Relaxed structures: amorphous SiO2/HfO2 with an oxide layer of 75% Ac and 25% Ta

Each slab has the added oxide between SiO2 below and HfO2 above. Learned potentials melted, quenched and relaxed it. DFT then relaxed only its middle, for up to 12 steps.

A slab (Ac6Hf24O110Si24Ta2), relaxed in r2SCAN:
166
Lattice="10.5 0 0 0 10.5 0 0 0 30" pbc="T T F"
O 4.412 6.795 5.336
O 7.144 5.593 5.437
O 6.762 8.245 5.475
O 9.366 8.758 5.484
O 7.743 0.365 5.67
O 1.712 7.989 5.666
O 9.973 4.476 5.918
O 1.966 5.513 5.872
Si 6.051 6.814 5.851
Si 2.872 6.86 6.056
Si 7.913 9.271 6.064
O 7.751 3.126 6.215
Si 8.308 4.665 6.241
O 5.55 1.588 6.345
Si 0.274 8.526 6.304
Si 7.18 1.645 6.545
Si 0.908 4.649 6.778
O 0.64 10.018 6.795
O 3.124 0.401 6.896
O 1.903 3.441 7.301
Si 4.538 0.977 7.463
O 5.881 6.712 7.463
O 10.245 7.582 7.503
O 8.402 5.485 7.638
O 3.268 7.054 7.634
O 7.734 9.245 7.713
Si 1.796 0.036 7.766
O 4.245 4.676 7.838
O 7.498 1.3 8.123
O 0.429 5.288 8.21
Si 4.544 6.226 8.221
Si 3.195 3.532 8.313
Si 9.655 6.299 8.289
O 5.365 10.351 8.314
O 4.045 2.17 8.421
O 1.057 1.199 8.661
Si 6.973 10.341 8.672
O 2.264 9.379 8.812
O 2.845 4.021 9.809
O 4.527 6.192 9.831
O 9.28 6.797 9.762
O 7.316 10.257 10.184
Si 0.582 1.353 10.303
O 9.566 1.763 10.41
Si 1.982 9.209 10.4
Si 4.075 4.762 10.582
O 5.421 3.878 10.812
O 1.006 7.917 10.841
O 1.023 10.386 10.899
Ac 7.278 1.92 11.087
Si 9.94 7.441 11.081
O 3.388 9.042 11.24
O 1.411 2.242 11.484
O 8.826 8.441 11.737
O 5.314 0.542 11.871
O 5.944 8.379 11.89
O 3.563 5.217 12.03
O 10.163 6.2 12.125
Si 4.779 9.588 12.114
O 8.243 4.123 12.473
Si 7.419 8.175 12.58
Ac 5.796 4.835 13.046
Si 8.962 5.452 12.95
O 7.691 6.56 12.978
Si 1.32 2.382 13.087
Ac 2.581 7.092 13.197
O 1.096 3.93 13.522
O 4.141 9.401 13.64
O 0.051 1.56 13.715
O 2.735 1.904 13.875
O 7.294 8.909 13.989
O 5.448 2.681 14.204
O 4.608 6.463 14.204
O 9.59 5.367 14.464
Si 3.961 2.363 14.845
Si 0.64 4.78 14.838
O 9.577 9.865 14.846
Si 9.701 0.992 14.983
O 1.912 8.895 15.037
O 8.212 1.714 15.06
O 1.684 5.954 15.094
Ta 3.597 9.762 15.513
O 4.624 1.041 15.665
Hf 8.03 8.685 15.825
Ta 6.587 2.176 15.939
O 3.638 3.552 15.864
O 6.834 3.986 16.047
O 0.301 3.966 16.183
O 0.012 0.976 16.368
O 4.505 8.511 16.361
Hf 0.533 9.498 16.407
Ac 4.81 6.002 16.469
O 9.754 7.892 16.48
O 7.137 7.154 16.894
O 7.576 10.183 16.919
O 2.407 10.472 16.902
Ac 8.916 5.244 17.158
O 6.564 1.878 17.78
Ac 2.132 3.782 17.907
O 3.21 6.049 18.311
O 3.671 1.82 18.582
O 0.621 9.188 18.556
O 0.598 5.825 18.66
O 0.913 1.909 18.777
O 5.79 5.738 18.76
O 5.766 9.155 18.839
Hf 7.166 0.175 18.884
O 3.099 9.019 18.945
Hf 2.286 0.423 18.993
Hf 6.917 7.404 19.019
Hf 1.996 7.359 19.192
O 9.233 3.789 19.314
O 8.485 6.298 19.434
O 8.258 8.921 19.408
O 8.858 0.73 19.881
O 3.429 3.907 20.142
Hf 10.142 2.255 20.22
Hf 4.619 2.22 20.349
Hf 4.59 5.49 20.337
Hf 10.036 5.464 20.304
Hf 9.986 9.356 20.258
Hf 4.49 9.091 20.403
O 6.05 0.572 20.632
O 3.487 0.408 20.664
O 3.353 7.233 20.674
O 0.504 7.475 20.724
O 0.792 0.345 20.775
O 5.866 3.852 20.846
O 5.946 7.436 20.826
O 0.741 3.899 20.873
O 10.035 2.16 22.438
O 10.034 5.659 22.438
O 10.033 9.16 22.438
O 4.781 2.162 22.462
O 4.78 5.661 22.46
O 4.78 9.161 22.462
O 2.063 2.154 22.647
O 7.308 2.163 22.645
O 2.062 5.656 22.644
O 7.307 5.66 22.646
O 2.063 9.156 22.647
O 7.305 9.162 22.648
Hf 0.948 0.405 22.926
Hf 6.193 0.412 22.943
Hf 0.948 3.905 22.923
Hf 6.193 3.911 22.944
Hf 0.947 7.406 22.923
Hf 6.193 7.41 22.943
Hf 3.528 2.154 24.045
Hf 8.785 2.16 24.025
Hf 3.527 5.655 24.043
Hf 8.785 5.659 24.025
Hf 3.528 9.155 24.045
Hf 8.784 9.159 24.025
O 4.823 0.409 24.417
O 10.076 0.41 24.393
O 4.824 3.909 24.419
O 10.079 3.907 24.393
O 4.824 7.406 24.418
O 10.077 7.41 24.392
O 2.38 0.405 24.466
O 7.637 0.413 24.46
O 2.38 3.905 24.46
O 7.638 3.912 24.461
O 2.38 7.404 24.461
O 7.638 7.41 24.46

A slab (Ac6Hf24O110Si24Ta2), relaxed in r2SCAN:
166
Lattice="10.5 0 0 0 10.5 0 0 0 30" pbc="T T F"
O 4.008 6.889 5.323
O 1.86 5.415 5.449
O 0.987 2.714 5.461
O 1.375 8.033 5.507
O 0.278 0.039 5.654
O 5.607 4.732 5.693
O 6.736 7.254 5.708
Si 2.464 6.873 5.92
O 9.162 8.438 5.861
O 5.872 1.86 6.044
Si 5.41 6.345 6.017
Si 0.933 4.253 6.082
O 9.908 4.815 6.188
Si 0.179 8.973 6.16
Si 1.073 1.298 6.313
O 6.916 9.828 6.306
O 2.594 0.757 6.534
Si 6.163 3.413 6.51
O 7.766 3.491 6.529
Si 7.649 8.38 6.499
Si 6.219 0.589 7.041
Si 8.824 4.387 7.329
O 2.664 7.051 7.54
O 1.383 4.031 7.612
O 5.21 6.527 7.616
O 4.829 0.07 7.737
O 0.527 1.597 7.843
O 0.377 8.959 7.758
Si 3.307 0.58 7.989
O 5.564 3.476 8.011
O 8.032 5.595 8.008
O 7.77 8.082 8.109
O 7.292 1.156 8.153
Si 3.836 6.4 8.467
O 3.392 2.081 8.611
Si 0.557 3.048 8.591
O 9.531 3.603 8.569
O 3.46 4.846 8.589
Si 4.21 3.451 8.875
O 2.446 10.055 8.951
Si 7.934 6.806 9.063
Si 1.098 9.245 9.174
Si 7.035 0.245 9.663
O 9.359 6.683 9.78
O 4.194 7.296 9.777
O 1.269 7.796 9.891
O 5.912 9.519 9.896
O 1.075 3.264 10.112
O 6.749 6.925 10.165
O 8.337 10.002 10.237
O 0.317 10.195 10.216
O 4.707 3.473 10.405
Si 5.514 8.015 10.516
O 6.691 1.516 10.616
Si 0.079 7.089 10.73
Si 9.616 9.801 11.226
Si 5.553 2.452 11.322
O 0.677 5.717 11.342
Si 0.994 4.134 11.485
O 9.952 8.239 11.714
O 4.524 1.297 11.839
O 5.279 7.951 12.103
O 2.408 3.979 12.277
O 6.298 3.32 12.431
O 9.455 0.167 12.536
O 10.383 3.492 12.475
O 2.985 9.654 12.918
Si 3.795 0.56 13.074
Ac 5.601 5.656 13.223
O 2.651 1.609 13.553
Ac 7.437 1.329 13.681
Si 2.721 3.225 13.692
O 7.795 6.751 13.908
O 4.952 0.058 14.118
Si 10.354 3.365 14.101
O 4.121 3.708 14.235
O 3.462 6.871 14.152
Ta 3.947 8.614 14.324
O 9.622 2.062 14.553
O 1.409 3.478 14.693
O 9.666 4.681 14.716
Ac 0.014 10.121 14.733
Ta 9.067 6.395 15.129
O 10.482 7.572 15.194
O 8.229 10.26 15.267
O 5.538 8.2 15.373
O 6.3 2.236 15.625
O 5.862 5.272 15.611
O 2.887 9.124 15.793
O 1.336 1.002 16.183
Hf 4.933 3.532 16.25
O 3.059 4.402 16.593
Ac 6.257 10.472 16.729
O 8.211 6.274 16.795
Hf 6.132 6.913 16.785
Ac 2.138 6.686 16.925
O 3.74 1.854 16.965
Hf 1.826 2.888 17
Hf 2.599 0.052 17.505
O 7.165 8.347 17.768
O 4.523 6.782 17.866
O 0.791 4.235 18.009
O 5.349 4.049 18.228
O 0.083 6.812 18.217
O 1.538 9.048 18.284
O 4.321 9.806 18.37
O 1.563 1.533 18.623
O 6.735 1.234 18.675
Hf 8.676 7.213 18.688
O 6.847 6.15 19.413
O 2.662 5.847 19.451
O 9.239 8.986 19.518
Hf 5.591 2.621 19.557
Hf 0.727 5.315 19.724
Hf 4.632 5.803 19.659
O 3.67 2.381 19.935
O 9.202 5.592 19.916
Hf 0.692 9.044 20.095
O 7.623 3.085 20.322
Hf 4.319 9.386 20.33
Ac 8.175 0.609 20.498
O 2.534 10.217 20.532
Hf 1.925 1.828 20.564
O 0.783 3.588 20.846
Hf 7.605 4.942 20.836
O 4.917 7.463 20.775
O 5.575 0.251 20.936
O 0.152 0.401 20.916
O 5.478 4.266 20.881
O 0.594 7.255 20.918
O 3.958 2.021 22.581
O 9.208 2.024 22.569
O 3.958 5.52 22.581
O 9.211 5.526 22.566
O 3.954 9.028 22.581
O 9.208 9.035 22.567
O 1.239 2.025 22.772
O 6.486 2.022 22.775
O 1.24 5.523 22.768
O 6.486 5.525 22.767
O 1.237 9.027 22.774
O 6.484 9.025 22.768
Hf 0.127 7.274 23.05
Hf 0.123 0.277 23.054
Hf 5.369 0.274 23.064
Hf 0.125 3.773 23.052
Hf 5.372 3.773 23.061
Hf 5.371 7.274 23.061
Hf 2.709 2.022 24.167
Hf 7.963 2.023 24.157
Hf 2.708 5.52 24.165
Hf 7.962 5.525 24.151
Hf 2.707 9.024 24.167
Hf 7.961 9.025 24.153
O 4.005 0.273 24.542
O 9.257 0.277 24.53
O 4.006 3.77 24.537
O 9.256 3.776 24.523
O 4.006 7.273 24.537
O 9.259 7.277 24.52
O 1.562 0.275 24.588
O 6.815 0.272 24.586
O 1.561 3.774 24.588
O 6.816 3.778 24.582
O 1.564 7.271 24.583
O 6.817 7.276 24.581

A slab (Ac6Hf24O110Si24Ta2), relaxed in r2SCAN:
166
Lattice="10.5 0 0 0 10.5 0 0 0 30" pbc="T T F"
O 7.545 0.778 5.403
O 10.329 0.141 5.519
O 1.851 8.677 5.63
O 4.796 1.503 5.747
O 2.401 5.958 5.848
O 2.276 0.732 5.896
O 6.737 3.185 5.915
Si 8.825 0.057 6.131
O 4.416 7.71 6.132
O 8.548 8.969 6.126
Si 6.364 1.635 6.16
Si 1.202 10.078 6.224
O 6.147 5.694 6.326
Si 2.773 7.508 6.284
O 2.776 3.269 6.407
Si 3.366 1.736 6.513
Si 2.027 4.667 6.816
O 0.393 4.509 6.863
Si 6.69 4.343 7.027
O 9.346 6.672 7.067
Si 5.548 6.995 7.088
Si 8.456 7.984 7.392
O 8.212 4.478 7.57
O 6.854 7.806 7.6
O 8.913 0.657 7.663
O 6.475 1.238 7.742
Si 9.656 5.201 7.678
O 0.888 9.844 7.815
O 2.497 7.604 7.883
O 3.584 1.217 8.029
O 5.593 3.934 8.169
O 2.55 5.073 8.305
O 4.798 6.534 8.448
Si 7.773 1.135 8.725
O 9.142 8.653 8.696
Si 3.217 6.475 8.794
Si 0.05 9.358 9.117
O 10.115 5.268 9.226
O 7.822 2.661 9.287
Si 3.045 1.512 9.492
O 1.609 2.303 9.542
Si 6.699 3.812 9.537
O 10.229 0.315 9.895
O 7.485 5.188 9.899
O 7.544 0.284 10.071
O 2.878 6.535 10.348
O 0.704 8.48 10.251
O 2.431 0.232 10.362
Si 0.976 1.101 10.486
O 4.163 2.059 10.486
Si 9.049 5.31 10.485
O 6.082 3.518 11.013
O 9.451 3.982 11.338
O 8.92 6.578 11.429
Si 7.584 0.513 11.709
Si 5.22 2.345 11.663
Si 3.385 6.563 11.871
O 4.583 7.652 11.91
O 5.945 0.912 11.974
O 0.694 1.517 11.98
O 8.213 1.914 12.271
O 4.13 5.142 12.255
O 8.069 9.696 12.425
Ac 10.293 8.296 12.49
Ac 3.914 9.816 12.557
Si 8.873 3.341 12.708
O 2.065 3.567 12.809
Ac 6.688 6.613 12.947
O 2.24 6.844 12.965
O 4.537 2.752 13.069
O 1.669 9.768 13.169
Si 1.066 2.387 13.285
Si 3.531 4.041 13.317
O 8.029 4.423 13.54
O 10.102 2.95 13.732
O 8.655 7.314 14.213
O 5.791 8.644 14.326
O 1.618 1.588 14.545
O 3.478 4.674 14.771
O 0.157 5.569 14.777
O 3.54 9.767 14.96
O 10.064 10.221 15.01
Hf 1.997 6.303 15.112
Ta 1.442 9.981 15.098
Ta 8.775 5.616 15.346
O 6.78 5.86 15.353
O 1.268 8.14 15.401
Si 4.64 8.688 15.495
O 3.981 7.238 15.758
Ac 7.972 8.958 15.929
Ac 10.112 2.043 16.32
O 8.783 4.096 16.509
O 5.41 9.356 16.772
O 1.662 0.301 16.86
O 2.057 5.615 16.939
O 8.899 6.613 16.965
O 8.358 0.568 17.085
Ac 5.001 5.241 17.12
O 3.239 3.588 18.421
O 7.041 3.685 18.405
Hf 8.506 5.077 18.459
O 7.249 8.986 18.54
O 10.42 1.337 18.596
O 10.489 4.16 18.636
O 3.26 8.988 18.567
O 10.394 9.303 18.674
Hf 5.197 9.971 18.677
Hf 1.906 5.066 18.783
O 6.694 6.237 18.768
Hf 1.716 10.494 18.847
Hf 8.652 0.091 18.988
O 3.8 0.887 19.075
O 3.774 6.124 19.151
O 6.533 0.871 19.307
O 8.973 6.654 19.82
O 1.418 6.711 19.888
Hf 7.165 7.673 20.017
Hf 3.385 2.575 20.106
Hf 6.996 2.686 20.104
Hf 10.441 2.684 20.127
Hf 3.256 7.739 20.089
Hf 10.413 7.989 20.167
O 1.646 1.429 20.305
O 8.737 1.507 20.408
O 5.225 8.716 20.373
O 8.643 4.001 20.524
O 5.175 3.466 20.63
O 1.744 3.919 20.625
O 1.681 9.164 20.627
O 8.668 9.13 20.659
O 3.439 2.666 22.265
O 6.942 2.668 22.263
O 10.438 2.666 22.268
O 3.44 7.916 22.26
O 6.95 7.918 22.26
O 10.431 7.917 22.26
O 3.438 5.191 22.457
O 6.939 5.194 22.452
O 10.437 5.192 22.456
O 3.44 10.441 22.456
O 6.941 10.444 22.452
O 10.438 10.445 22.455
Hf 5.189 4.078 22.747
Hf 8.687 4.075 22.748
Hf 1.687 9.33 22.744
Hf 5.192 9.329 22.742
Hf 8.69 9.325 22.745
Hf 1.686 4.077 22.75
Hf 3.44 1.413 23.847
Hf 6.941 1.411 23.845
Hf 10.438 1.411 23.85
Hf 3.439 6.663 23.844
Hf 6.941 6.663 23.843
Hf 10.436 6.664 23.844
O 1.689 2.706 24.223
O 5.191 2.705 24.218
O 8.685 2.703 24.221
O 1.685 7.957 24.212
O 5.192 7.956 24.212
O 8.69 7.955 24.223
O 1.689 0.265 24.271
O 5.19 0.264 24.27
O 8.689 0.26 24.273
O 1.687 5.517 24.272
O 5.189 5.516 24.27
O 8.686 5.512 24.272

A slab (Ac6Hf24O110Si24Ta2), relaxed in r2SCAN:
166
Lattice="10.5 0 0 0 10.5 0 0 0 30" pbc="T T F"
O 6.318 6.711 5.336
O 3.939 5.173 5.359
O 8.316 8.392 5.515
O 1.421 1.264 5.59
O 9.181 1.003 5.656
O 1.202 4.577 5.655
O 3.978 0.631 5.791
O 5.67 9.144 5.823
O 0.269 9.429 5.791
O 8.992 4.563 5.853
O 10.44 6.802 5.862
O 6.534 1.057 6.015
Si 5.37 5.598 6.028
Si 6.825 8.054 6.098
Si 0.126 0.5 6.174
O 6.305 4.277 6.184
Si 2.709 4.539 6.247
Si 9.786 8.22 6.221
Si 10.389 5.257 6.335
Si 5.329 0.082 6.465
Si 2.78 1.459 6.459
O 3.137 3.019 6.544
Si 7.97 1.132 6.738
Si 7.769 4.099 6.843
O 8.038 2.604 7.373
O 4.993 6.322 7.429
O 2.613 5.385 7.631
O 7.034 8.044 7.727
O 0.086 0.824 7.786
O 9.595 8.329 7.837
O 8.042 10.459 7.85
O 2.591 0.856 7.96
O 10.423 5.112 7.97
O 5.168 0.045 8.088
O 7.86 4.992 8.193
Si 8.206 8.943 8.415
Si 3.793 6.082 8.472
Si 1.27 0.757 8.887
Si 9.235 4.966 9.062
O 3.233 7.397 9.191
O 4.22 4.924 9.535
Si 5.168 10.447 9.743
O 1.171 9.948 9.775
O 1.248 2.046 9.912
O 9.782 3.743 9.942
O 8.315 8.744 9.997
O 8.995 6.171 10.077
O 6.648 0.355 10.273
O 4.895 8.915 10.394
O 4.161 1.031 10.47
Si 0.683 3.363 10.654
Si 3.666 7.841 10.692
O 1.826 4.54 10.756
Si 9.088 7.574 10.844
Si 3.448 4.809 10.955
O 0.18 7.873 10.999
Si 1.086 9.206 11.216
O 8.291 2.092 11.5
O 3.839 6.374 11.514
O 2.584 8.664 11.507
Si 7.131 0.956 11.71
O 3.95 3.488 11.747
Si 4.333 1.878 11.898
O 0.152 3.069 12.192
O 5.895 1.842 12.284
O 8.451 7.488 12.288
O 0.531 9.998 12.467
Si 9.059 2.89 12.681
O 7.546 10.321 12.78
O 3.529 1.159 13.089
O 8.393 4.233 13.275
Ac 6.403 7.772 13.548
O 9.171 1.927 13.954
Ac 1.134 1.269 14.114
Ac 10.172 7.979 14.144
O 1.967 7.412 14.224
O 4.534 9.136 14.165
Hf 8.138 0.369 14.767
Si 8.022 4.685 14.848
O 7.975 6.316 14.763
O 4.482 6.452 14.941
O 6.06 0.538 15.082
Ta 4.165 0.647 15.13
Ta 3.402 7.956 15.173
O 10.008 10.188 15.166
O 3.601 2.402 15.389
O 7.624 8.916 15.39
O 2.595 10.069 15.385
O 6.627 4.203 15.479
O 9.234 4.428 15.922
O 0.621 2.215 16.225
O 10.324 7.389 16.447
Ac 4.472 4.376 16.527
O 7.97 0.856 16.7
O 5.503 8.174 16.906
Hf 6.429 9.955 17.021
O 4.515 0.367 17.082
O 1.828 5.002 17.09
O 2.955 7.713 17.054
Hf 0.195 3.834 17.162
Ac 8.043 6.905 17.218
Ac 10.03 0.295 17.737
Hf 1.202 6.908 17.799
O 7.994 9.123 18.262
O 10.108 5.672 18.498
O 5.329 6.009 18.498
O 5.737 2.272 18.65
O 0.581 8.771 18.584
O 10.354 2.6 18.724
Hf 4.326 7.931 18.737
O 5.659 9.637 18.996
Hf 4.267 0.903 19.123
O 2.706 2.111 19.356
O 2.507 7.2 19.509
O 3.192 9.662 19.517
O 7.839 4.371 20.044
O 7.874 7.054 20.013
O 7.899 0.61 20.18
Hf 7.188 9.251 20.201
Hf 1.046 2.311 20.32
Hf 6.792 2.377 20.307
Hf 6.225 5.7 20.297
Hf 1.507 8.874 20.303
Hf 9.479 5.709 20.369
O 0.526 0.404 20.602
O 5.361 7.593 20.68
O 5.313 0.871 20.841
O 5.414 3.962 20.86
O 0.108 4.08 20.877
O 0.023 7.439 20.859
O 1.421 2.271 22.453
O 6.672 2.271 22.455
O 1.422 5.78 22.451
O 6.672 5.776 22.455
O 1.423 9.278 22.452
O 6.672 9.277 22.454
O 4.144 2.281 22.648
O 9.394 2.282 22.648
O 4.145 5.78 22.649
O 9.393 5.78 22.647
O 4.144 9.28 22.648
O 9.396 9.279 22.648
Hf 0.01 0.53 22.936
Hf 5.26 0.53 22.938
Hf 0.007 4.032 22.938
Hf 5.259 4.031 22.941
Hf 0.01 7.53 22.936
Hf 5.259 7.531 22.938
Hf 2.674 2.277 24.037
Hf 7.924 2.278 24.039
Hf 2.673 5.779 24.037
Hf 7.924 5.779 24.039
Hf 2.674 9.279 24.037
Hf 7.926 9.278 24.038
O 1.38 0.53 24.409
O 6.632 0.531 24.41
O 1.381 4.031 24.407
O 6.631 4.029 24.412
O 1.38 7.532 24.409
O 6.631 7.533 24.411
O 3.821 0.529 24.461
O 9.072 0.529 24.461
O 3.821 4.029 24.465
O 9.072 4.031 24.465
O 3.821 7.529 24.462
O 9.073 7.528 24.463

A slab (Ac6Hf24O110Si24Ta2), relaxed in r2SCAN:
166
Lattice="10.5 0 0 0 10.5 0 0 0 30" pbc="T T F"
O 1.486 5.811 5.269
O 2.027 2.975 5.525
O 1.448 0.438 5.562
O 0.643 8.482 5.625
O 9.312 0.175 5.943
O 3.98 1.221 5.94
O 10.128 4.132 6.021
Si 1.259 4.335 5.982
O 6.756 0.891 6.106
Si 1.515 7.2 6.178
O 5.111 9.277 6.186
Si 0.287 9.986 6.185
Si 2.407 1.551 6.258
O 3.102 7.544 6.391
Si 5.26 0.381 6.511
Si 8.188 0.898 6.918
Si 4.492 8.036 7.07
O 8.543 2.497 7.244
O 7.865 5.227 7.198
Si 9.067 4.085 7.277
O 5.612 6.841 7.265
O 1.867 4.511 7.485
O 0.76 6.857 7.584
O 0.387 9.993 7.808
O 2.063 1.444 7.889
O 5.217 0.581 8.111
Si 6.961 6.324 8.064
O 8.077 10.421 8.263
Si 0.943 5.465 8.405
O 10.018 4.666 8.528
O 7.754 7.709 8.496
O 4.125 8.691 8.526
Si 0.948 0.635 8.809
Si 4.861 9.972 9.219
O 10.275 1.695 9.346
Si 7.804 9.141 9.273
O 6.69 5.524 9.47
O 1.664 5.664 9.779
O 8.235 3.435 9.941
O 6.271 9.441 9.869
O 1.545 10.414 10.107
Si 8.991 2.059 10.226
O 4.092 0.116 10.469
O 8.775 9.148 10.495
Si 7.258 4.571 10.656
Si 2.671 0.414 11.163
O 3.941 5.24 11.152
Si 2.392 5.729 11.21
O 8.39 1.247 11.365
O 6.031 3.84 11.411
O 2.429 1.961 11.476
O 2.303 7.196 11.746
O 8.15 5.37 11.751
O 1.645 4.56 12.088
Si 4.793 4.472 12.28
Ac 7.656 9.765 12.561
O 2.516 10.087 12.552
O 8.907 7.727 12.758
Si 8.703 6.19 13.042
O 0.141 2.276 13.118
Ta 1.953 2.962 13.071
O 3.892 3.495 13.205
Ac 0.826 8.227 13.163
O 5.405 5.497 13.415
O 10.161 5.637 13.53
O 10.043 10.215 13.65
O 7.061 3.573 13.976
Si 2.968 10.491 14.131
Si 9.995 1.221 14.183
O 8.352 1.388 14.172
O 4.544 10.391 14.173
O 2.458 1.51 14.322
O 7.739 6.088 14.35
Si 6.544 5.015 14.472
O 1.427 4.026 14.783
O 6.612 8.935 14.812
Si 0.57 5.412 14.873
Si 7.443 2.405 15.025
O 1.586 6.657 14.984
O 2.24 9.351 15.029
O 6.146 1.561 15.41
O 10.413 1.544 15.717
Ta 5.726 10.225 15.793
O 6.116 4.935 16.015
O 10.106 5.263 16.167
O 8.189 3.045 16.315
Ac 3.551 4.431 16.287
O 4.022 6.791 16.39
Hf 2.431 7.915 16.631
O 0.256 8.205 16.911
O 4.327 9.462 16.932
Hf 10.382 3.092 17.107
Ac 6.299 7.29 17.065
O 6.996 9.957 17.151
O 5.183 2.839 17.489
O 1.743 6.096 17.643
O 1.699 3.53 17.784
Hf 10.179 6.569 17.833
Ac 9.317 10.113 17.775
Hf 6.955 3.59 17.973
O 10.246 1.704 18.415
O 9.204 4.528 18.399
O 8.482 7.664 18.488
O 2.997 0.917 18.672
O 7.65 1.796 18.661
O 2.563 8.387 18.666
O 3.925 4.61 18.819
O 6.49 5.39 18.76
Hf 4.113 9.718 19.081
Hf 4.215 2.392 19.216
O 5.728 8.437 19.187
Hf 2.054 5.022 19.443
O 5.313 0.727 19.781
O 0.497 6.494 19.77
O 0.276 9.545 19.872
O 5.939 3.241 20.156
O 0.681 3.868 20.303
Hf 7.348 7.981 20.342
Ac 1.105 1.392 20.359
Hf 9.416 4.683 20.44
Hf 5.134 5.197 20.436
Hf 1.551 8.249 20.441
Hf 7.075 1.413 20.451
O 3.137 3.039 20.794
O 3.15 6.264 20.768
O 7.882 9.995 20.753
O 8.501 2.967 20.935
O 8.633 6.474 20.934
O 2.962 9.732 20.85
O 6.103 6.667 21.12
O 4.686 1.228 22.537
O 9.932 1.237 22.525
O 4.689 4.73 22.535
O 9.934 4.735 22.529
O 4.69 8.222 22.54
O 9.937 8.232 22.53
O 2.159 1.223 22.721
O 7.405 1.238 22.729
O 2.159 4.722 22.723
O 7.407 4.74 22.734
O 2.163 8.221 22.728
O 7.408 8.234 22.732
Hf 3.275 2.974 23.014
Hf 8.521 2.987 23.014
Hf 3.277 6.471 23.018
Hf 8.523 6.486 23.018
Hf 3.275 9.974 23.019
Hf 8.52 9.987 23.012
Hf 0.685 1.225 24.109
Hf 5.937 1.233 24.123
Hf 0.687 4.723 24.112
Hf 5.936 4.733 24.125
Hf 0.688 8.223 24.113
Hf 5.938 8.23 24.127
O 1.835 2.971 24.536
O 4.643 2.982 24.492
O 7.085 2.984 24.545
O 9.893 2.983 24.485
O 1.832 6.47 24.537
O 4.639 6.474 24.5
O 9.891 6.481 24.491
O 1.83 9.973 24.537
O 4.639 9.98 24.498
O 7.082 9.984 24.542
O 9.89 9.986 24.483
O 7.085 6.486 24.55
